Relaxed point defects in Ho2MgNi2 (P4/mbm)

Each is one defect in a periodic cell, named by the atoms that it adds and removes. Nearby atoms may have rearranged, and its site needn't be the most stable one. Unless it was free, the lattice is the bulk crystal's, which may come from another functional.

One interstitial H atom (HHo8Mg4Ni8), relaxed in r2SCAN with the lattice free:
21
Lattice="0 0 -7.4424 -7.2417 0 3.7212 0 7.2417 -3.7212" pbc="T T T"
Ho -1.21 2.412 -7.443
Ho -2.228 6.038 -7.443
Mg -7.21 7.231 -5.767
Ni -2.751 0.88 -5.644
Mg -3.589 3.61 -5.583
Ni -4.427 6.339 -5.644
Ni -6.319 2.772 -5.522
Ni -0.86 4.448 -5.522
Ho -4.787 1.23 -3.722
Ho -1.161 2.248 -3.722
Ho -6.018 4.971 -3.722
Ho -2.392 5.989 -3.722
H -7.21 7.23 -3.722
Ni -6.319 2.772 -1.923
Mg -3.589 3.61 -1.862
Ni -0.86 4.448 -1.923
Ni -2.751 0.88 -1.801
Ni -4.427 6.339 -1.801
Mg -7.21 7.23 -1.678
Ho -4.951 1.181 -0.001
Ho -5.969 4.807 -0.001
